Relaxed structures from a DFT study of N2H4 adsorbed on Ru(0001) precovered with 1.3 (EtCp) per nm²

They can include metastable forms and reference structures, such as a clean host or a free molecule. Learned potentials proposed many of the starting structures, and made any amorphous part.

A slab (C14H22N2Ru100), relaxed in rev-vdW-DF2 with the first 50 atoms held:
138
Lattice="13.5531 0 0 -6.7765 11.7373 0 0 0 25" pbc="T T F"
Ru 0 1.565 6
Ru 2.711 1.565 6
Ru 5.421 1.565 6
Ru 8.132 1.565 6
Ru 10.842 1.565 6
Ru -1.355 3.912 6
Ru 1.355 3.912 6
Ru 4.066 3.912 6
Ru 6.777 3.912 6
Ru 9.487 3.912 6
Ru -2.711 6.26 6
Ru 0 6.26 6
Ru 2.711 6.26 6
Ru 5.421 6.26 6
Ru 8.132 6.26 6
Ru -4.066 8.607 6
Ru -1.355 8.607 6
Ru 1.355 8.607 6
Ru 4.066 8.607 6
Ru 6.776 8.607 6
Ru -5.421 10.955 6
Ru -2.711 10.955 6
Ru 0 10.955 6
Ru 2.711 10.955 6
Ru 5.421 10.955 6
Ru 1.355 0.782 8.138
Ru 4.066 0.782 8.138
Ru 6.777 0.782 8.138
Ru 9.487 0.782 8.138
Ru 12.198 0.782 8.138
Ru 0 3.13 8.138
Ru 2.711 3.13 8.138
Ru 5.421 3.13 8.138
Ru 8.132 3.13 8.138
Ru 10.843 3.13 8.138
Ru -1.355 5.477 8.138
Ru 1.355 5.477 8.138
Ru 4.066 5.477 8.138
Ru 6.777 5.477 8.138
Ru 9.487 5.477 8.138
Ru -2.711 7.825 8.138
Ru 0 7.825 8.138
Ru 2.711 7.825 8.138
Ru 5.421 7.825 8.138
Ru 8.132 7.825 8.138
Ru -4.066 10.172 8.138
Ru -1.355 10.172 8.138
Ru 1.355 10.172 8.138
Ru 4.066 10.172 8.138
Ru 6.777 10.172 8.138
Ru -2.713 6.262 10.244
Ru 0.001 1.563 10.279
Ru 2.718 1.565 10.272
Ru 5.424 1.563 10.282
Ru 8.128 1.565 10.264
Ru 10.838 1.57 10.251
Ru -1.355 3.911 10.265
Ru 1.36 3.919 10.274
Ru 4.066 3.908 10.258
Ru 6.771 3.911 10.273
Ru 9.486 3.915 10.277
Ru -0.002 6.262 10.264
Ru 2.712 6.269 10.282
Ru 5.423 6.261 10.271
Ru 8.136 6.262 10.27
Ru -4.059 8.61 10.274
Ru -1.362 8.604 10.27
Ru 1.359 8.606 10.284
Ru 4.065 8.606 10.277
Ru 6.771 8.609 10.283
Ru -5.42 10.951 10.281
Ru -2.71 10.955 10.278
Ru 0.002 10.956 10.285
Ru 2.711 10.962 10.267
Ru 5.425 10.959 10.267
Ru 1.39 0.793 12.338
Ru 4.065 0.764 12.342
Ru 6.763 0.771 12.332
Ru 0.037 3.131 12.322
Ru 2.668 3.102 12.316
Ru 8.141 3.15 12.328
Ru 10.833 3.148 12.325
Ru 1.369 5.46 12.325
Ru 6.833 5.509 12.316
Ru 9.465 5.454 12.333
Ru 2.734 7.808 12.327
Ru 5.434 7.801 12.334
Ru 8.107 7.833 12.334
Ru -4.077 10.202 12.334
Ru -1.344 10.203 12.33
Ru 1.352 10.181 12.324
Ru 6.801 10.153 12.327
Ru 9.475 0.792 12.383
Ru 12.214 0.789 12.387
Ru 5.419 3.134 12.379
Ru -1.347 5.468 12.361
Ru 4.081 5.467 12.385
Ru -2.722 7.838 12.4
Ru 0.019 7.841 12.44
Ru 4.076 10.146 12.428
C -2.436 6.556 14.448
C 12.126 0.214 14.494
C 9.739 0.425 14.507
C 11.021 1.145 14.454
N 5.2 3.696 14.48
N 4.301 4.867 14.485
C -1.129 5.907 14.469
C -0.132 6.995 14.517
C -2.293 8 14.535
C -0.828 8.252 14.518
C 4.768 10.594 14.514
C 3.335 10.723 14.485
H 8.266 2.866 14.746
H 11.118 2.185 14.778
H 6.128 4.007 14.8
H 3.365 4.543 14.769
H -3.348 6.034 14.755
H 8.429 8.023 14.811
H 0.865 6.857 14.938
H -0.41 9.169 14.94
H 5.292 9.738 14.941
H -3.332 9.863 14.886
H 2.663 9.965 14.898
H 13.082 0.451 14.964
H -0.973 4.961 14.993
H 7.676 0.41 15.109
H 4.84 2.963 15.107
H 4.644 5.582 15.14
C -3.196 8.881 15.384
C 8.631 0.838 15.468
C 8.467 2.335 15.7
C -4.556 8.285 15.727
H 9.369 2.792 16.136
H 9.09 7.372 16.335
H -5.166 9.01 16.285
H -2.655 9.101 16.327
H 8.84 0.355 16.445
H 7.628 2.53 16.387

A slab (C14H22N2Ru100), relaxed in rev-vdW-DF2 with the first 50 atoms held:
138
Lattice="13.5531 0 0 -6.7765 11.7373 0 0 0 25" pbc="T T F"
Ru 0 1.565 6
Ru 2.711 1.565 6
Ru 5.421 1.565 6
Ru 8.132 1.565 6
Ru 10.842 1.565 6
Ru -1.355 3.912 6
Ru 1.355 3.912 6
Ru 4.066 3.912 6
Ru 6.777 3.912 6
Ru 9.487 3.912 6
Ru -2.711 6.26 6
Ru 0 6.26 6
Ru 2.711 6.26 6
Ru 5.421 6.26 6
Ru 8.132 6.26 6
Ru -4.066 8.607 6
Ru -1.355 8.607 6
Ru 1.355 8.607 6
Ru 4.066 8.607 6
Ru 6.776 8.607 6
Ru -5.421 10.955 6
Ru -2.711 10.955 6
Ru 0 10.955 6
Ru 2.711 10.955 6
Ru 5.421 10.955 6
Ru 1.355 0.782 8.138
Ru 4.066 0.782 8.138
Ru 6.777 0.782 8.138
Ru 9.487 0.782 8.138
Ru 12.198 0.782 8.138
Ru 0 3.13 8.138
Ru 2.711 3.13 8.138
Ru 5.421 3.13 8.138
Ru 8.132 3.13 8.138
Ru 10.843 3.13 8.138
Ru -1.355 5.477 8.138
Ru 1.355 5.477 8.138
Ru 4.066 5.477 8.138
Ru 6.777 5.477 8.138
Ru 9.487 5.477 8.138
Ru -2.711 7.825 8.138
Ru 0 7.825 8.138
Ru 2.711 7.825 8.138
Ru 5.421 7.825 8.138
Ru 8.132 7.825 8.138
Ru -4.066 10.172 8.138
Ru -1.355 10.172 8.138
Ru 1.355 10.172 8.138
Ru 4.066 10.172 8.138
Ru 6.777 10.172 8.138
Ru -0.003 1.564 10.236
Ru 2.71 1.561 10.263
Ru 5.427 1.567 10.277
Ru 8.129 1.574 10.272
Ru 10.837 1.567 10.278
Ru -1.351 3.917 10.268
Ru 1.361 3.912 10.269
Ru 4.065 3.914 10.289
Ru 6.779 3.908 10.274
Ru 9.477 3.913 10.261
Ru -2.706 6.264 10.271
Ru 0.009 6.264 10.28
Ru 2.718 6.254 10.279
Ru 5.415 6.263 10.282
Ru 8.132 6.262 10.27
Ru -4.066 8.611 10.271
Ru -1.352 8.617 10.27
Ru 1.351 8.609 10.259
Ru 4.065 8.609 10.267
Ru 6.776 8.608 10.283
Ru -5.415 10.956 10.27
Ru -2.711 10.956 10.278
Ru 0.003 10.964 10.283
Ru 2.704 10.957 10.281
Ru 5.424 10.956 10.274
Ru 4.104 0.772 12.329
Ru 6.764 0.781 12.34
Ru 9.494 0.754 12.326
Ru 12.179 0.75 12.33
Ru 5.434 3.124 12.332
Ru 10.832 3.119 12.349
Ru -1.315 5.517 12.333
Ru 1.342 5.497 12.328
Ru 4.09 5.49 12.335
Ru 6.733 5.502 12.33
Ru 9.473 5.508 12.344
Ru -0.049 7.808 12.317
Ru 5.433 7.833 12.341
Ru -2.696 7.862 12.337
Ru 8.121 7.851 12.329
Ru -4.048 10.139 12.334
Ru 6.775 10.143 12.333
Ru -1.366 10.178 12.339
Ru 4.126 10.204 12.317
Ru 1.365 0.761 12.373
Ru 0.024 3.136 12.358
Ru 2.738 3.131 12.435
Ru 2.713 7.835 12.377
Ru 1.359 10.165 12.384
Ru 8.138 3.128 12.46
C 0.359 1.672 14.411
C 10.645 4.54 14.382
C 1.665 1.029 14.494
C 2.649 2.138 14.507
C 0.499 3.121 14.467
C 10.42 3.109 14.475
C 1.952 3.393 14.525
C 9.371 5.234 14.473
N 2.319 8.312 14.481
N 1.766 9.68 14.485
C 8.956 2.924 14.595
C 8.325 4.207 14.626
H -0.552 1.148 14.728
H 5.781 2.912 14.682
H -1.961 5.027 14.651
H 6.505 5.366 14.739
H 1.563 7.668 14.756
H 2.519 10.323 14.767
H 3.652 2.002 14.915
H 8.515 2.026 15.027
H 11.121 2.436 14.972
H -0.217 3.744 15.009
H 2.363 4.307 14.956
H 9.279 6.211 14.954
H -3.965 11.02 15.015
H 3.108 8.237 15.139
H 0.975 9.751 15.14
H -5.714 10.809 15.131
C 7.037 4.574 15.318
C -4.898 11.525 15.333
C 6.077 3.435 15.617
H 5.162 3.809 16.099
H 6.532 2.677 16.273
H 7.321 5.074 16.267
C 1.945 0.104 16.835
H 2.781 0.782 17.063
H 1.017 0.588 17.177
H -4.691 10.921 17.421

A slab (C14H22N2Ru100), relaxed in rev-vdW-DF2 with the first 50 atoms held:
138
Lattice="13.5531 0 0 -6.7765 11.7373 0 0 0 25" pbc="T T F"
Ru 0 1.565 6
Ru 2.711 1.565 6
Ru 5.421 1.565 6
Ru 8.132 1.565 6
Ru 10.842 1.565 6
Ru -1.355 3.912 6
Ru 1.355 3.912 6
Ru 4.066 3.912 6
Ru 6.777 3.912 6
Ru 9.487 3.912 6
Ru -2.711 6.26 6
Ru 0 6.26 6
Ru 2.711 6.26 6
Ru 5.421 6.26 6
Ru 8.132 6.26 6
Ru -4.066 8.607 6
Ru -1.355 8.607 6
Ru 1.355 8.607 6
Ru 4.066 8.607 6
Ru 6.776 8.607 6
Ru -5.421 10.955 6
Ru -2.711 10.955 6
Ru 0 10.955 6
Ru 2.711 10.955 6
Ru 5.421 10.955 6
Ru 1.355 0.782 8.138
Ru 4.066 0.782 8.138
Ru 6.777 0.782 8.138
Ru 9.487 0.782 8.138
Ru 12.198 0.782 8.138
Ru 0 3.13 8.138
Ru 2.711 3.13 8.138
Ru 5.421 3.13 8.138
Ru 8.132 3.13 8.138
Ru 10.843 3.13 8.138
Ru -1.355 5.477 8.138
Ru 1.355 5.477 8.138
Ru 4.066 5.477 8.138
Ru 6.777 5.477 8.138
Ru 9.487 5.477 8.138
Ru -2.711 7.825 8.138
Ru 0 7.825 8.138
Ru 2.711 7.825 8.138
Ru 5.421 7.825 8.138
Ru 8.132 7.825 8.138
Ru -4.066 10.172 8.138
Ru -1.355 10.172 8.138
Ru 1.355 10.172 8.138
Ru 4.066 10.172 8.138
Ru 6.777 10.172 8.138
Ru -0.007 1.562 10.236
Ru 2.709 1.562 10.265
Ru 5.42 1.566 10.265
Ru 8.129 1.575 10.278
Ru 10.838 1.567 10.274
Ru -1.35 3.919 10.267
Ru 1.36 3.911 10.268
Ru 4.064 3.913 10.283
Ru 6.778 3.91 10.272
Ru 9.477 3.912 10.261
Ru -2.705 6.267 10.275
Ru 0.005 6.264 10.287
Ru 2.713 6.259 10.277
Ru 5.416 6.265 10.286
Ru 8.129 6.26 10.27
Ru -4.061 8.611 10.266
Ru -1.356 8.613 10.277
Ru 1.354 8.614 10.262
Ru 4.067 8.609 10.273
Ru 6.772 8.609 10.28
Ru -5.421 10.956 10.274
Ru -2.709 10.959 10.279
Ru 0.004 10.955 10.277
Ru 2.709 10.954 10.284
Ru 5.42 10.954 10.275
Ru 9.488 0.739 12.326
Ru 12.174 0.746 12.333
Ru 4.093 0.79 12.321
Ru 6.773 0.787 12.328
Ru 5.431 3.121 12.332
Ru 10.831 3.118 12.348
Ru -1.325 5.52 12.333
Ru 1.356 5.511 12.332
Ru 4.078 5.498 12.334
Ru 6.734 5.501 12.329
Ru 9.472 5.508 12.345
Ru -2.713 7.847 12.333
Ru 0.009 7.808 12.33
Ru 2.709 7.826 12.341
Ru 5.415 7.833 12.344
Ru 8.129 7.851 12.329
Ru -4.072 10.143 12.325
Ru 6.773 10.143 12.334
Ru 1.388 10.17 12.333
Ru 4.073 10.176 12.344
Ru 1.357 0.765 12.372
Ru 0.016 3.137 12.357
Ru 2.739 3.131 12.437
Ru -1.341 10.174 12.405
Ru 8.134 3.127 12.458
C 0.328 1.718 14.408
C 10.63 4.548 14.385
C 1.628 1.062 14.494
C 2.622 2.164 14.513
C 10.41 3.116 14.472
C 0.482 3.164 14.466
C 1.936 3.425 14.525
C 9.353 5.235 14.476
C 8.947 2.925 14.592
C 8.311 4.205 14.628
N -1.237 10.133 14.59
H -0.586 1.2 14.725
H 5.732 2.946 14.666
H -1.979 5.039 14.655
H 6.494 5.37 14.749
H 5.688 0.361 14.845
H 3.618 2.027 14.938
H -0.678 9.312 14.855
H 8.516 2.023 15.029
H 11.109 2.446 14.977
H -0.229 3.797 15.001
H 2.351 4.339 14.953
H 9.254 6.213 14.954
H -2.179 9.966 14.962
H -4.076 11.002 14.987
H 0.305 11.302 15.045
H -5.82 10.882 15.173
C 7.022 4.571 15.321
N -0.689 11.273 15.329
C -4.966 11.56 15.343
C 6.056 3.436 15.612
H 5.155 3.811 16.12
H 6.512 2.656 16.241
H 7.307 5.061 16.273
C 1.952 0.143 16.837
H 2.839 0.765 17.032
H 1.069 0.689 17.204
H -4.726 10.957 17.426

A slab (C14H22N2Ru100), relaxed in rev-vdW-DF2 with the first 50 atoms held:
138
Lattice="13.5531 0 0 -6.7765 11.7373 0 0 0 25" pbc="T T F"
Ru 0 1.565 6
Ru 2.711 1.565 6
Ru 5.421 1.565 6
Ru 8.132 1.565 6
Ru 10.842 1.565 6
Ru -1.355 3.912 6
Ru 1.355 3.912 6
Ru 4.066 3.912 6
Ru 6.777 3.912 6
Ru 9.487 3.912 6
Ru -2.711 6.26 6
Ru 0 6.26 6
Ru 2.711 6.26 6
Ru 5.421 6.26 6
Ru 8.132 6.26 6
Ru -4.066 8.607 6
Ru -1.355 8.607 6
Ru 1.355 8.607 6
Ru 4.066 8.607 6
Ru 6.776 8.607 6
Ru -5.421 10.955 6
Ru -2.711 10.955 6
Ru 0 10.955 6
Ru 2.711 10.955 6
Ru 5.421 10.955 6
Ru 1.355 0.782 8.138
Ru 4.066 0.782 8.138
Ru 6.777 0.782 8.138
Ru 9.487 0.782 8.138
Ru 12.198 0.782 8.138
Ru 0 3.13 8.138
Ru 2.711 3.13 8.138
Ru 5.421 3.13 8.138
Ru 8.132 3.13 8.138
Ru 10.843 3.13 8.138
Ru -1.355 5.477 8.138
Ru 1.355 5.477 8.138
Ru 4.066 5.477 8.138
Ru 6.777 5.477 8.138
Ru 9.487 5.477 8.138
Ru -2.711 7.825 8.138
Ru 0 7.825 8.138
Ru 2.711 7.825 8.138
Ru 5.421 7.825 8.138
Ru 8.132 7.825 8.138
Ru -4.066 10.172 8.138
Ru -1.355 10.172 8.138
Ru 1.355 10.172 8.138
Ru 4.066 10.172 8.138
Ru 6.777 10.172 8.138
Ru -0.005 1.56 10.28
Ru 2.709 1.562 10.288
Ru 5.422 1.572 10.269
Ru 8.138 1.572 10.254
Ru 10.841 1.562 10.279
Ru -1.356 3.914 10.286
Ru 1.355 3.909 10.267
Ru 4.063 3.913 10.284
Ru 6.772 3.919 10.263
Ru 9.48 3.911 10.279
Ru -2.718 6.261 10.274
Ru -0.004 6.258 10.251
Ru 2.713 6.257 10.251
Ru 5.43 6.266 10.271
Ru 8.135 6.254 10.27
Ru -4.07 8.607 10.271
Ru -1.358 8.607 10.285
Ru 1.354 8.601 10.29
Ru 4.069 8.611 10.271
Ru 6.778 8.605 10.264
Ru 2.713 10.948 10.266
Ru -5.424 10.96 10.267
Ru -2.712 10.959 10.268
Ru 0.005 10.958 10.273
Ru 5.415 10.962 10.275
Ru 1.361 0.799 12.341
Ru 4.039 0.781 12.337
Ru 6.757 0.776 12.344
Ru 12.206 0.787 12.342
Ru -0.007 3.101 12.338
Ru 2.724 3.103 12.332
Ru 10.884 3.148 12.325
Ru 5.382 3.17 12.34
Ru -1.393 5.472 12.339
Ru 1.354 5.46 12.345
Ru 4.111 5.471 12.336
Ru 6.766 5.495 12.332
Ru 9.5 5.487 12.336
Ru -2.727 7.835 12.333
Ru 5.4 7.813 12.308
Ru -4.012 10.205 12.312
Ru -1.386 10.172 12.322
Ru 1.378 10.165 12.322
Ru 4.091 10.177 12.323
Ru 9.495 0.781 12.425
Ru 8.145 3.148 12.39
Ru -0.019 7.837 12.414
Ru 2.732 7.833 12.423
Ru 8.136 7.833 12.379
Ru 6.782 10.168 12.382
C 7.095 2.287 14.434
C 8.393 0.345 14.479
C 6.996 0.826 14.474
C 9.294 1.467 14.537
C 8.477 2.699 14.511
C 1.332 5.786 14.469
C 0.168 6.693 14.451
C 2.507 6.675 14.463
C 0.608 8.066 14.519
C 2.09 8.053 14.526
N 7.745 8.321 14.484
N 7.231 9.701 14.482
H 6.26 2.927 14.744
H 6.969 7.694 14.747
H -5.543 10.329 14.729
H 3.485 6.327 14.811
H -0.815 6.364 14.805
H 1.879 11.089 14.854
H 10.281 1.427 14.999
H 8.796 3.624 14.994
H 2.686 8.829 15.01
H 0.025 8.851 15.002
H -0.968 10.837 14.98
H 4.953 0.632 15.082
H 0.442 3.927 15.074
H 2.206 3.928 15.097
H 8.523 8.22 15.15
H 6.466 9.808 15.163
C 5.925 0.153 15.303
C 1.321 4.545 15.337
C 6.214 0.214 16.809
C 1.298 4.876 16.836
H 6.3 1.258 17.15
H 0.407 5.466 17.098
H 2.185 5.46 17.127
H 0.381 11.44 17.055
H 1.284 3.956 17.44
H -1.369 11.471 17.383
